Relaxed point defects in BaLaAuS3 (Pnma)

Each is one defect in a periodic cell, named by the atoms that it adds and removes. Nearby atoms may have rearranged, and its site needn't be the most stable one. Unless it was free, the lattice is the bulk crystal's, which may come from another functional.

One S vacancy (Au12Ba12La12S35, charge +2), loosely relaxed in r2SCAN:
71
Lattice="-12.3529 0 0 0 0 -12.773 0 -13.3379 0" pbc="T T T"
Ba -10.526 -12.16 -11.873
Ba -10.519 -3.333 -11.867
Ba -10.56 -7.827 -11.817
Au -4.572 -9.991 -11.68
Au -4.636 -5.552 -11.671
Au -4.616 -1.053 -11.662
S -7.43 -12.27 -11.613
S -7.481 -7.773 -11.598
S -7.44 -3.331 -11.545
S -1.261 -12.188 -11.361
S -1.268 -7.733 -11.372
S -1.233 -3.319 -11.3
La -7.335 -10.02 -9.795
S -10.512 -5.562 -9.71
La -7.346 -5.556 -9.736
S -10.491 -1.077 -9.726
La -7.329 -1.11 -9.74
S -10.23 -10.016 -9.618
La -1.525 -9.899 -9.584
La -1.221 -1.112 -9.473
S -4.366 -10.008 -9.37
S -4.306 -5.565 -9.386
La -1.207 -5.534 -9.397
S -4.277 -1.055 -9.377
Au -11.519 -11.493 -8.389
S -7.399 -3.323 -7.852
S -7.383 -12.223 -7.826
S -7.401 -7.78 -7.845
S -1.267 -7.833 -7.633
S -1.261 -3.28 -7.611
S -1.247 -12.173 -7.543
Au -10.818 -5.55 -7.432
Au -10.803 -0.97 -7.446
Ba -4.352 -3.318 -7.2
Ba -4.36 -12.222 -7.135
Ba -4.365 -7.741 -7.14
Ba -8.034 -9.986 -5.677
Ba -7.964 -5.527 -5.571
Ba -7.947 -1.122 -5.56
Au -1.427 -12.213 -5.251
Au -1.42 -7.765 -5.334
Au -1.504 -3.294 -5.318
S -11.046 -5.573 -5.138
S -11.035 -1.005 -5.145
S -5.045 -9.988 -4.908
S -4.929 -5.544 -4.881
S -4.911 -1.076 -4.882
S -8.096 -12.149 -3.414
S -8.099 -7.82 -3.411
La -11.159 -3.313 -3.365
S -8.049 -3.318 -3.349
La -11.115 -7.563 -3.16
La -11.073 -12.388 -3.142
S -1.749 -7.702 -3.057
S -1.771 -12.253 -2.993
La -5.01 -12.216 -2.985
La -5.045 -7.744 -2.993
La -5.001 -3.313 -3.006
S -1.811 -3.305 -3.035
S -11.05 -9.973 -1.579
S -11.093 -5.499 -1.381
S -11.086 -1.136 -1.387
S -4.835 -9.973 -1.196
S -4.904 -5.541 -1.192
S -4.897 -1.084 -1.184
Au -7.766 -12.207 -1.123
Au -7.797 -7.807 -1.113
Au -7.718 -3.327 -1.064
Ba -1.753 -9.96 -0.933
Ba -1.835 -5.501 -0.826
Ba -1.829 -1.125 -0.809

One Ba vacancy (Au12Ba11La12S36, charge -2), relaxed in r2SCAN:
71
Lattice="-12.3529 0 0 0 0 -12.773 0 -13.3379 0" pbc="T T T"
Ba -10.552 -7.89 -11.955
Ba -10.557 -3.216 -11.954
Au -4.659 -10.017 -11.706
Au -4.646 -5.557 -11.72
Au -4.66 -1.095 -11.706
S -7.539 -12.224 -11.544
S -7.475 -7.776 -11.546
S -7.474 -3.336 -11.546
S -1.326 -12.222 -11.292
S -1.25 -7.774 -11.318
S -1.25 -3.332 -11.317
La -7.526 -10.068 -9.756
S -10.524 -5.552 -9.83
La -7.525 -1.042 -9.757
S -10.547 -10.002 -9.691
La -7.445 -5.554 -9.728
S -10.544 -1.101 -9.686
La -1.112 -10.06 -9.463
La -1.106 -1.041 -9.455
S -4.396 -10.024 -9.419
S -4.353 -5.557 -9.432
La -1.198 -5.554 -9.442
S -4.397 -1.088 -9.419
S -7.448 -12.224 -7.803
S -7.462 -7.769 -7.839
S -7.462 -3.338 -7.839
S -1.301 -12.217 -7.577
S -1.332 -7.78 -7.622
S -1.331 -3.327 -7.623
Au -10.782 -5.548 -7.536
Au -10.818 -9.967 -7.4
Au -10.814 -1.143 -7.4
Ba -4.405 -7.811 -7.278
Ba -4.406 -3.297 -7.279
Ba -4.374 -12.225 -7.233
Ba -7.952 -5.552 -5.562
Ba -7.98 -10.005 -5.548
Ba -7.978 -1.1 -5.55
Au -1.506 -12.224 -5.274
Au -1.559 -7.772 -5.325
Au -1.558 -3.338 -5.326
S -11.021 -5.556 -5.24
S -11.038 -10.064 -5.099
S -11.041 -1.045 -5.101
S -4.897 -5.553 -4.975
S -4.926 -10.011 -4.938
S -4.924 -1.098 -4.937
La -11.161 -7.778 -3.376
S -7.978 -7.76 -3.365
La -11.162 -3.33 -3.379
S -7.977 -3.342 -3.368
S -7.982 -12.222 -3.346
La -11.03 -12.223 -3.124
La -4.929 -7.78 -3.074
La -4.927 -3.324 -3.074
La -4.992 -12.223 -2.992
S -1.825 -12.226 -2.99
S -1.844 -7.774 -3.029
S -1.844 -3.339 -3.031
S -11.106 -9.888 -1.527
S -11.086 -5.554 -1.462
S -11.103 -1.221 -1.527
S -4.818 -9.965 -1.237
S -4.851 -5.551 -1.25
S -4.817 -1.14 -1.237
Au -7.685 -7.762 -1.075
Au -7.685 -3.344 -1.076
Au -7.818 -12.221 -1.039
Ba -1.737 -10.029 -0.792
Ba -1.767 -5.555 -0.82
Ba -1.738 -1.079 -0.793

One Ba vacancy (Au12Ba11La12S36, charge -1, atomic moments summing to 0.7 μB), relaxed in r2SCAN:
71
Lattice="-12.3529 0 0 0 0 -12.773 0 -13.3379 0" pbc="T T T"
Ba -10.546 -7.883 -11.971
Ba -10.545 -3.217 -11.974
Au -4.727 -10.081 -11.709
Au -4.642 -5.553 -11.716
Au -4.715 -1.038 -11.707
S -7.587 -12.226 -11.582
S -7.465 -7.79 -11.536
S -7.463 -3.322 -11.539
S -1.354 -12.224 -11.278
S -1.246 -7.781 -11.312
S -1.246 -3.327 -11.314
S -10.509 -5.548 -9.838
S -10.514 -10.033 -9.72
La -7.509 -10.004 -9.687
La -7.432 -5.556 -9.738
S -10.511 -1.071 -9.717
La -7.494 -1.105 -9.689
La -1.122 -1.056 -9.451
La -1.102 -10.055 -9.447
S -4.437 -10.023 -9.427
S -4.348 -5.557 -9.43
La -1.189 -5.553 -9.431
S -4.426 -1.094 -9.423
S -7.45 -12.224 -7.806
S -7.462 -7.769 -7.828
S -7.458 -3.338 -7.83
S -1.305 -12.225 -7.578
S -1.321 -7.786 -7.616
S -1.318 -3.317 -7.616
Au -10.775 -5.552 -7.543
Au -10.788 -10.035 -7.429
Au -10.789 -1.055 -7.43
Ba -4.389 -7.801 -7.273
Ba -4.385 -3.314 -7.268
Ba -4.381 -12.222 -7.241
Ba -7.977 -10.006 -5.525
Ba -7.959 -5.554 -5.543
Ba -7.976 -1.097 -5.526
Au -1.516 -12.223 -5.279
Au -1.559 -7.777 -5.318
Au -1.556 -3.333 -5.319
S -11.028 -5.556 -5.246
S -11.037 -10.07 -5.13
S -11.037 -1.037 -5.132
S -4.9 -5.555 -4.963
S -4.918 -10.001 -4.944
S -4.917 -1.108 -4.943
La -11.176 -7.78 -3.389
S -7.98 -7.763 -3.355
La -11.176 -3.329 -3.389
S -7.979 -3.339 -3.357
S -7.97 -12.22 -3.33
La -11.068 -12.221 -3.144
La -4.931 -7.776 -3.06
La -4.93 -3.331 -3.06
La -4.911 -12.223 -3.044
S -1.818 -12.223 -2.992
S -1.853 -7.78 -3.024
S -1.852 -3.335 -3.025
S -11.105 -9.894 -1.534
S -11.087 -5.551 -1.477
S -11.102 -1.213 -1.537
S -4.841 -10.004 -1.24
S -4.851 -5.552 -1.243
S -4.839 -1.103 -1.237
Au -7.675 -7.76 -1.066
Au -7.672 -3.343 -1.069
Au -7.836 -12.222 -1.041
Ba -1.745 -10.027 -0.784
Ba -1.771 -5.554 -0.824
Ba -1.739 -1.084 -0.789

One La vacancy (Au12Ba12La11S36, charge -3), relaxed in r2SCAN:
71
Lattice="-12.3529 0 0 0 0 -12.773 0 -13.3379 0" pbc="T T T"
Ba -10.505 -12.227 -12.322
Ba -10.551 -7.702 -11.892
Ba -10.551 -3.416 -11.89
Au -4.596 -9.983 -11.686
Au -4.649 -5.559 -11.697
Au -4.599 -1.133 -11.686
S -7.458 -12.23 -11.461
S -7.459 -7.756 -11.473
S -7.458 -3.362 -11.474
S -1.219 -12.227 -11.384
S -1.291 -7.766 -11.317
S -1.293 -3.351 -11.314
S -10.492 -10.101 -9.927
S -10.493 -1.019 -9.924
La -7.472 -10.017 -9.671
La -7.474 -1.102 -9.669
S -10.56 -5.56 -9.632
La -7.42 -5.558 -9.637
La -1.175 -10.034 -9.475
La -1.173 -1.08 -9.473
S -4.363 -10.032 -9.394
S -4.401 -5.56 -9.4
La -1.255 -5.558 -9.429
S -4.363 -1.088 -9.394
S -7.462 -12.227 -7.762
S -7.477 -7.795 -7.776
S -7.478 -3.321 -7.775
Au -10.747 -9.678 -7.672
S -1.386 -7.801 -7.672
S -1.385 -3.312 -7.671
Au -10.75 -1.424 -7.666
S -1.28 -12.223 -7.64
Au -10.894 -5.562 -7.358
Ba -4.362 -12.227 -7.183
Ba -4.416 -7.794 -7.208
Ba -4.418 -3.322 -7.209
Ba -8.048 -5.557 -5.494
Ba -8.1 -10.076 -5.397
S -11.081 -9.484 -5.423
Au -1.549 -7.844 -5.359
Au -1.553 -3.278 -5.358
S -11.085 -1.607 -5.415
Ba -8.1 -1.034 -5.395
Au -1.554 -12.229 -5.334
S -11.12 -5.554 -5.072
S -4.971 -9.96 -4.971
S -4.972 -5.556 -4.961
S -4.971 -1.154 -4.972
S -7.731 -12.222 -3.271
La -11.115 -7.811 -3.279
S -7.956 -7.76 -3.295
La -11.118 -3.298 -3.283
S -7.958 -3.348 -3.295
La -4.883 -12.225 -3.056
S -2.031 -12.23 -3.087
La -4.939 -7.781 -3.071
S -1.874 -7.754 -3.07
S -1.877 -3.365 -3.068
La -4.942 -3.331 -3.07
S -11.101 -5.555 -1.414
S -11.069 -9.733 -1.286
S -11.072 -1.387 -1.279
S -4.809 -9.943 -1.21
S -4.844 -5.556 -1.227
S -4.812 -1.167 -1.21
Au -7.501 -12.224 -0.99
Au -7.667 -7.776 -1.004
Au -7.668 -3.335 -1.004
Ba -1.702 -10.039 -0.942
Ba -1.704 -1.08 -0.938
Ba -1.782 -5.558 -0.847

One La vacancy (Au12Ba12La11S36, charge -2, atomic moments summing to 0.7 μB), relaxed in r2SCAN:
71
Lattice="-12.3529 0 0 0 0 -12.773 0 -13.3379 0" pbc="T T T"
Ba -10.507 -12.232 -12.332
Ba -10.54 -7.749 -11.848
Ba -10.542 -3.365 -11.847
Au -4.59 -9.978 -11.673
Au -4.651 -5.558 -11.681
Au -4.594 -1.135 -11.671
S -7.462 -12.224 -11.459
S -1.226 -12.227 -11.404
S -7.453 -7.769 -11.449
S -7.452 -3.343 -11.446
S -1.29 -7.777 -11.325
S -1.291 -3.335 -11.322
S -10.504 -10.156 -9.93
S -10.503 -0.948 -9.935
La -7.44 -10.021 -9.66
S -10.548 -5.557 -9.68
La -7.444 -1.089 -9.659
La -7.406 -5.555 -9.642
La -1.24 -10.039 -9.491
La -1.226 -1.07 -9.482
S -4.357 -10.04 -9.378
S -4.388 -5.558 -9.387
La -1.304 -5.557 -9.439
S -4.356 -1.075 -9.377
Au -10.68 -9.398 -7.784
S -7.47 -7.79 -7.774
S -7.467 -3.318 -7.776
Au -10.67 -1.734 -7.796
S -7.471 -12.223 -7.735
S -1.405 -7.802 -7.678
S -1.402 -3.311 -7.68
S -1.247 -12.219 -7.627
Au -10.908 -5.568 -7.426
Ba -4.364 -12.227 -7.153
Ba -4.418 -7.792 -7.187
Ba -4.416 -3.319 -7.189
S -10.934 -8.9 -5.593
S -10.918 -2.232 -5.601
Ba -8.085 -5.548 -5.506
Ba -8.089 -10.045 -5.383
Au -1.547 -7.807 -5.356
Au -1.543 -3.309 -5.358
Ba -8.098 -1.059 -5.381
Au -1.567 -12.225 -5.333
S -11.205 -5.591 -5.163
S -4.995 -9.958 -4.95
S -5.006 -5.554 -4.949
S -5 -1.155 -4.949
S -7.788 -12.218 -3.268
S -7.971 -7.725 -3.261
S -7.974 -3.379 -3.256
La -11.086 -7.741 -3.155
La -11.098 -3.377 -3.172
S -2.067 -12.23 -3.099
La -4.947 -7.771 -3.053
S -1.845 -7.729 -3.063
S -1.848 -3.391 -3.067
La -4.926 -12.225 -3.022
La -4.956 -3.338 -3.049
S -11.063 -9.756 -1.323
S -11.099 -5.556 -1.328
S -11.066 -1.37 -1.327
S -4.82 -9.933 -1.193
S -4.866 -5.557 -1.207
S -4.823 -1.174 -1.192
Au -7.532 -12.219 -0.988
Ba -1.721 -10.038 -0.965
Au -7.667 -7.761 -0.975
Au -7.666 -3.346 -0.971
Ba -1.723 -1.083 -0.963
Ba -1.815 -5.556 -0.826

One Au vacancy (Au11Ba12La12S36, charge -1), relaxed in r2SCAN:
71
Lattice="-12.3529 0 0 0 0 -12.773 0 -13.3379 0" pbc="T T T"
Ba -10.523 -12.229 -11.937
Ba -10.525 -7.776 -11.937
Ba -10.561 -3.334 -11.939
Au -4.71 -10.007 -11.745
Au -4.647 -5.562 -11.726
Au -4.646 -1.108 -11.725
S -7.448 -12.283 -11.574
S -7.45 -7.727 -11.572
S -7.483 -3.337 -11.548
S -1.215 -12.204 -11.254
S -1.215 -7.804 -11.253
S -1.262 -3.334 -11.311
S -10.406 -10.002 -9.784
La -7.466 -10.004 -9.781
La -7.409 -5.551 -9.718
S -10.525 -5.539 -9.721
S -10.526 -1.125 -9.723
La -7.411 -1.116 -9.721
S -4.409 -10.006 -9.467
La -1.204 -5.56 -9.423
S -4.349 -5.547 -9.437
S -4.35 -1.126 -9.436
La -1.205 -1.108 -9.422
La -0.848 -10.005 -9.31
S -7.458 -12.246 -7.852
S -7.458 -7.766 -7.854
S -7.436 -3.333 -7.826
S -1.286 -12.248 -7.578
S -1.287 -7.757 -7.579
S -1.308 -3.334 -7.596
Au -10.821 -5.545 -7.431
Au -10.822 -1.122 -7.433
Ba -4.382 -12.187 -7.297
Ba -4.382 -7.82 -7.298
Ba -4.381 -3.335 -7.237
Ba -8.114 -10.004 -5.652
Ba -7.978 -5.565 -5.54
Ba -7.98 -1.103 -5.539
Au -1.55 -12.201 -5.288
Au -1.551 -7.808 -5.288
Au -1.544 -3.336 -5.299
S -11.083 -10.002 -5.087
S -11.049 -5.57 -5.133
S -11.05 -1.102 -5.134
S -4.995 -10.004 -4.998
S -4.914 -5.556 -4.969
S -4.916 -1.112 -4.969
S -7.999 -12.194 -3.385
La -11.136 -12.132 -3.351
La -11.134 -7.873 -3.352
S -7.998 -7.809 -3.384
S -7.989 -3.333 -3.36
La -11.131 -3.333 -3.331
La -4.95 -12.21 -3.099
La -4.948 -7.796 -3.101
La -4.942 -3.333 -3.062
S -1.863 -12.192 -3
S -1.862 -7.819 -3
S -1.839 -3.337 -3.009
S -11.138 -10.002 -1.359
S -11.108 -5.542 -1.444
S -11.108 -1.125 -1.443
S -4.899 -10.002 -1.276
S -4.865 -5.568 -1.255
S -4.864 -1.098 -1.254
Au -7.697 -12.241 -1.098
Au -7.697 -7.764 -1.097
Au -7.706 -3.333 -1.072
Ba -1.794 -5.581 -0.823
Ba -1.794 -1.09 -0.825
Ba -1.835 -10.004 -0.742

One interstitial S atom (Au12Ba12La12S37, charge -2), loosely relaxed in r2SCAN:
73
Lattice="-12.3529 0 0 0 0 -12.773 0 -13.3379 0" pbc="T T T"
S -8.583 -1.118 -12.502
Ba -10.457 -12.221 -11.938
Ba -10.539 -7.783 -11.924
Ba -10.46 -3.347 -11.937
Au -4.669 -10.078 -11.692
Au -4.669 -5.489 -11.691
Au -4.614 -1.116 -11.732
S -7.186 -11.77 -11.595
S -7.174 -3.793 -11.595
S -7.486 -7.781 -11.492
S -1.213 -12.238 -11.336
S -1.236 -7.78 -11.327
S -1.215 -3.322 -11.338
La -7.459 -1.113 -10.059
S -10.558 -9.985 -9.72
S -10.553 -5.576 -9.719
S -10.545 -1.111 -9.671
La -7.452 -9.972 -9.612
La -7.457 -5.588 -9.614
La -1.269 -10.007 -9.453
La -1.273 -5.55 -9.453
S -4.26 -1.116 -9.457
S -4.315 -9.98 -9.395
S -4.309 -5.585 -9.395
La -1.184 -1.112 -9.443
S -7.467 -12.245 -7.855
S -7.464 -3.317 -7.854
S -7.421 -7.779 -7.7
S -1.347 -12.205 -7.615
S -1.295 -7.778 -7.618
S -1.345 -3.354 -7.614
Au -10.832 -9.977 -7.435
Au -10.831 -5.585 -7.434
Au -10.931 -1.111 -7.415
Ba -4.43 -12.256 -7.26
Ba -4.429 -3.309 -7.256
Ba -4.367 -7.781 -7.202
Ba -8.029 -1.112 -5.639
Ba -7.987 -10.035 -5.513
Ba -7.987 -5.523 -5.512
Au -1.582 -12.201 -5.319
Au -1.524 -7.783 -5.317
Au -1.581 -3.361 -5.317
S -11.062 -9.987 -5.14
S -11.063 -5.583 -5.139
S -11.113 -1.114 -5.126
S -4.926 -10.012 -4.943
S -4.927 -5.553 -4.944
S -4.964 -1.112 -4.942
S -8.048 -12.274 -3.381
S -8.052 -3.284 -3.381
La -11.182 -12.246 -3.332
La -11.121 -7.784 -3.308
S -7.992 -7.779 -3.319
La -11.181 -3.32 -3.333
La -5.027 -12.21 -3.033
S -1.885 -12.196 -3.032
La -4.941 -7.781 -3.047
S -1.816 -7.784 -3.027
La -5.035 -3.355 -3.031
S -1.885 -3.372 -3.031
S -11.291 -1.114 -1.578
S -11.094 -5.57 -1.451
S -11.095 -9.997 -1.45
S -4.806 -9.968 -1.239
S -4.804 -5.598 -1.238
S -4.9 -1.111 -1.248
Au -7.626 -12.152 -1.102
Au -7.626 -3.395 -1.099
Au -7.69 -7.779 -1.024
Ba -1.841 -1.114 -0.855
Ba -1.791 -10.007 -0.811
Ba -1.79 -5.558 -0.811

One interstitial S atom (Au12Ba12La12S37, charge -1, atomic moments summing to 0.7 μB), loosely relaxed in r2SCAN:
73
Lattice="-12.3529 0 0 0 0 -12.773 0 -13.3379 0" pbc="T T T"
S -8.201 -1.115 -12.616
Ba -10.479 -12.275 -11.939
Ba -10.547 -7.78 -11.931
Ba -10.482 -3.283 -11.94
Au -4.625 -1.115 -11.765
Au -4.665 -10.037 -11.701
Au -4.664 -5.534 -11.7
S -7.348 -11.842 -11.54
S -7.486 -7.781 -11.479
S -7.355 -3.725 -11.544
S -1.216 -12.236 -11.33
S -1.247 -7.781 -11.321
S -1.219 -3.325 -11.33
La -7.425 -1.112 -9.954
S -10.56 -10.002 -9.734
S -10.561 -5.554 -9.735
S -10.548 -1.108 -9.687
La -7.485 -9.957 -9.59
La -7.487 -5.603 -9.588
S -4.334 -1.115 -9.479
S -4.337 -9.978 -9.411
La -1.259 -10.006 -9.441
S -4.338 -5.587 -9.411
La -1.261 -5.553 -9.442
La -1.209 -1.111 -9.44
S -7.467 -12.251 -7.839
S -7.465 -3.312 -7.837
S -7.436 -7.782 -7.689
S -1.342 -12.219 -7.62
S -1.295 -7.779 -7.612
S -1.341 -3.34 -7.62
Au -10.826 -9.996 -7.444
Au -10.826 -5.565 -7.444
Au -10.898 -1.108 -7.42
Ba -4.425 -12.241 -7.275
Ba -4.423 -3.323 -7.273
Ba -4.367 -7.781 -7.214
Ba -8.009 -1.111 -5.605
Ba -7.983 -10.029 -5.496
Ba -7.984 -5.531 -5.5
Au -1.577 -12.212 -5.325
Au -1.531 -7.782 -5.312
Au -1.574 -3.353 -5.324
S -11.06 -9.987 -5.147
S -11.06 -5.58 -5.148
S -11.094 -1.113 -5.131
S -4.936 -1.114 -4.976
S -4.921 -9.997 -4.949
S -4.922 -5.565 -4.949
S -8.017 -12.254 -3.368
S -8.018 -3.306 -3.372
La -11.167 -12.231 -3.342
La -11.144 -7.782 -3.309
S -8.004 -7.777 -3.304
La -11.165 -3.333 -3.342
La -4.951 -12.221 -3.081
La -4.956 -3.341 -3.078
S -1.858 -12.206 -3.035
La -4.962 -7.781 -3.035
S -1.833 -7.783 -3.021
S -1.858 -3.361 -3.035
S -11.233 -1.112 -1.54
S -11.105 -10.011 -1.443
S -11.106 -5.552 -1.443
S -4.85 -1.11 -1.29
S -4.855 -10.009 -1.241
S -4.854 -5.554 -1.24
Au -7.696 -12.171 -1.076
Au -7.698 -3.411 -1.08
Au -7.694 -7.775 -1.011
Ba -1.808 -10.007 -0.813
Ba -1.807 -5.555 -0.813
Ba -1.819 -1.114 -0.845

One interstitial Ba atom (Au12Ba13La12S36, charge +2), loosely relaxed in r2SCAN:
73
Lattice="-12.3529 0 0 0 0 -12.773 0 -13.3379 0" pbc="T T T"
Au -5.836 -0.058 -12.585
Ba -10.477 -7.776 -11.952
Ba -10.546 -3.312 -11.963
Ba -10.577 -12.222 -11.904
Au -4.603 -9.935 -11.703
Au -4.977 -6.371 -11.706
S -7.473 -12.109 -11.569
Ba -4.436 -3.177 -11.623
S -7.331 -7.676 -11.543
S -7.515 -3.267 -11.451
S -1.252 -12.242 -11.273
S -1.18 -7.76 -11.302
S -1.298 -3.304 -11.325
S -10.412 -9.976 -9.759
S -10.506 -5.524 -9.751
S -10.511 -1.118 -9.732
La -7.313 -9.904 -9.642
La -7.504 -5.526 -9.584
La -7.44 -1.049 -9.551
S -4.402 -5.573 -9.509
S -4.302 -9.956 -9.419
La -1.153 -9.98 -9.416
La -1.123 -5.584 -9.383
S -4.43 -1.127 -9.373
La -1.168 -1.064 -9.313
S -7.405 -12.147 -7.812
S -7.384 -7.733 -7.792
S -7.448 -3.296 -7.763
S -1.245 -12.169 -7.591
S -1.235 -7.771 -7.599
S -1.287 -3.361 -7.592
Au -10.744 -9.986 -7.477
Au -10.748 -5.529 -7.451
Au -10.752 -1.121 -7.438
Ba -4.332 -12.227 -7.247
Ba -4.307 -7.765 -7.211
Ba -4.363 -3.347 -7.224
Ba -7.929 -9.946 -5.542
Ba -7.925 -5.533 -5.453
Ba -7.914 -1.087 -5.456
Au -1.492 -12.181 -5.303
Au -1.479 -7.797 -5.306
Au -1.509 -3.345 -5.292
S -11.015 -9.978 -5.185
S -11 -5.55 -5.161
S -10.998 -1.111 -5.15
S -4.859 -5.604 -4.951
S -4.85 -1.124 -4.958
S -4.864 -9.997 -4.932
La -11.037 -12.186 -3.365
S -7.987 -12.14 -3.395
La -11.085 -3.332 -3.352
La -11.089 -7.784 -3.345
S -7.975 -7.785 -3.325
S -7.868 -3.318 -3.283
La -4.814 -3.399 -3.158
La -4.835 -12.22 -3.106
S -1.786 -12.181 -3.025
La -4.908 -7.8 -3.033
S -1.791 -7.811 -3.026
S -1.751 -3.33 -2.994
S -11.016 -5.544 -1.452
S -10.931 -1.096 -1.468
S -11.045 -10.002 -1.432
S -4.56 -1.215 -1.303
S -4.835 -10.034 -1.226
S -4.762 -5.56 -1.185
Au -7.848 -11.881 -1.129
Au -7.67 -7.773 -1.054
Au -7.609 -3.292 -0.998
Ba -1.693 -5.632 -0.857
Ba -1.559 -1.005 -0.874
Ba -1.749 -9.994 -0.812

One interstitial La atom (Au12Ba12La13S36, charge +3), loosely relaxed in r2SCAN:
73
Lattice="-12.3529 0 0 0 0 -12.773 0 -13.3379 0" pbc="T T T"
Au -5.764 -0.084 -12.424
Ba -10.494 -7.77 -11.972
Ba -10.53 -3.31 -12.028
Ba -10.567 -12.196 -11.945
Au -4.597 -9.944 -11.673
Au -5.155 -6.426 -11.646
La -4.489 -3.261 -11.575
S -7.467 -12.118 -11.516
S -7.344 -7.689 -11.52
S -7.419 -3.298 -11.433
S -1.492 -3.31 -11.404
S -1.245 -12.214 -11.294
S -1.199 -7.756 -11.307
S -10.397 -9.966 -9.779
S -10.544 -5.488 -9.791
S -10.547 -1.141 -9.787
La -7.316 -9.915 -9.622
S -4.384 -5.427 -9.556
La -7.588 -5.534 -9.521
S -4.438 -1.256 -9.545
La -7.538 -1.055 -9.529
S -4.3 -9.968 -9.389
La -1.145 -9.979 -9.407
La -1.135 -5.578 -9.41
La -1.174 -1.057 -9.389
S -7.392 -12.17 -7.795
S -7.368 -7.732 -7.77
S -7.454 -3.294 -7.734
S -1.257 -12.207 -7.617
S -1.234 -7.743 -7.62
S -1.304 -3.331 -7.642
Au -10.735 -9.972 -7.499
Au -10.758 -5.522 -7.483
Au -10.762 -1.118 -7.482
Ba -4.332 -12.267 -7.263
Ba -4.298 -7.743 -7.217
Ba -4.367 -3.324 -7.177
Ba -7.916 -9.956 -5.515
Ba -7.921 -5.54 -5.415
Ba -7.914 -1.07 -5.419
Au -1.498 -12.175 -5.327
Au -1.479 -7.781 -5.328
Au -1.479 -3.324 -5.336
S -11.009 -9.972 -5.211
S -10.997 -5.558 -5.194
S -10.996 -1.083 -5.193
S -4.85 -10.002 -4.898
S -4.848 -5.602 -4.918
S -4.846 -1.09 -4.904
La -11.068 -12.167 -3.391
La -11.099 -7.786 -3.368
La -11.091 -3.32 -3.404
S -7.954 -12.124 -3.347
S -7.947 -7.796 -3.302
S -7.849 -3.312 -3.262
La -4.86 -12.199 -3.051
La -4.781 -3.385 -3.138
S -1.798 -12.154 -3.046
La -4.898 -7.783 -2.998
S -1.801 -7.816 -3.049
S -1.719 -3.319 -3.036
S -11.056 -9.988 -1.458
S -10.99 -5.533 -1.485
S -10.911 -1.089 -1.501
S -4.832 -10.009 -1.193
Au -7.766 -11.917 -1.079
S -4.708 -5.426 -1.067
S -4.521 -1.36 -1.096
Au -7.66 -7.812 -1.032
Au -7.554 -3.311 -0.983
Ba -1.647 -5.642 -0.903
Ba -1.535 -0.983 -0.911
Ba -1.75 -9.981 -0.819

One interstitial Au atom (Au13Ba12La12S36, charge +3), loosely relaxed in r2SCAN:
73
Lattice="-12.3529 0 0 0 0 -12.773 0 -13.3379 0" pbc="T T T"
Ba -10.467 -12.225 -12.053
Ba -10.543 -3.363 -12.052
Ba -10.514 -7.787 -11.97
S -7.051 -12.578 -11.655
Au -4.615 -9.947 -11.697
Au -4.66 -5.465 -11.711
Au -5.103 -0.729 -11.699
S -7.415 -7.767 -11.535
S -7.484 -3.292 -11.492
S -1.297 -3.368 -11.399
S -1.164 -12.235 -11.315
S -1.207 -7.745 -11.289
Au -3.426 -2.771 -10.585
S -10.374 -10.077 -9.817
S -10.492 -5.501 -9.778
S -10.541 -1.122 -9.802
La -7.279 -9.961 -9.721
La -7.456 -5.555 -9.705
S -4.267 -5.342 -9.452
La -7.698 -1.248 -9.489
S -4.283 -9.985 -9.416
La -1.139 -9.971 -9.444
La -1.116 -5.586 -9.357
S -4.67 -1.153 -9.433
La -1.026 -0.99 -9.341
S -7.416 -12.233 -7.87
S -7.388 -7.795 -7.874
S -7.472 -3.405 -7.719
S -1.296 -12.16 -7.588
S -1.254 -7.795 -7.603
S -1.328 -3.257 -7.604
Au -10.739 -10.048 -7.538
Au -10.776 -5.527 -7.484
Au -10.736 -1.14 -7.484
Ba -4.373 -12.181 -7.202
Ba -4.336 -7.713 -7.238
Ba -4.405 -3.322 -7.072
Ba -7.967 -9.99 -5.567
Ba -7.968 -5.586 -5.478
Ba -7.936 -1.09 -5.418
Au -1.55 -12.181 -5.3
S -11.064 -10.003 -5.25
Au -1.519 -7.817 -5.317
Au -1.547 -3.262 -5.305
S -11.067 -5.561 -5.204
S -11.037 -1.119 -5.21
S -4.894 -9.943 -5
S -4.903 -5.514 -4.905
S -4.877 -1.072 -4.896
La -11.169 -12.205 -3.394
La -11.152 -7.799 -3.369
La -11.184 -3.349 -3.375
S -8.044 -12.138 -3.326
S -8.007 -7.819 -3.33
S -8.002 -3.345 -3.294
La -4.871 -12.118 -3.124
La -4.957 -7.773 -3.061
S -1.845 -12.192 -3.021
S -1.843 -7.827 -3.042
La -4.986 -3.318 -3.013
S -1.868 -3.303 -3.021
S -11.072 -10.019 -1.476
S -11.105 -5.564 -1.487
S -11.089 -1.105 -1.487
S -4.858 -9.986 -1.214
S -4.921 -5.543 -1.216
S -4.897 -0.966 -1.223
Au -7.593 -12.383 -1.094
Au -7.671 -7.805 -1.054
Au -7.67 -3.314 -1.019
Ba -1.811 -5.612 -0.891
Ba -1.765 -9.984 -0.811
Ba -1.788 -1.064 -0.836
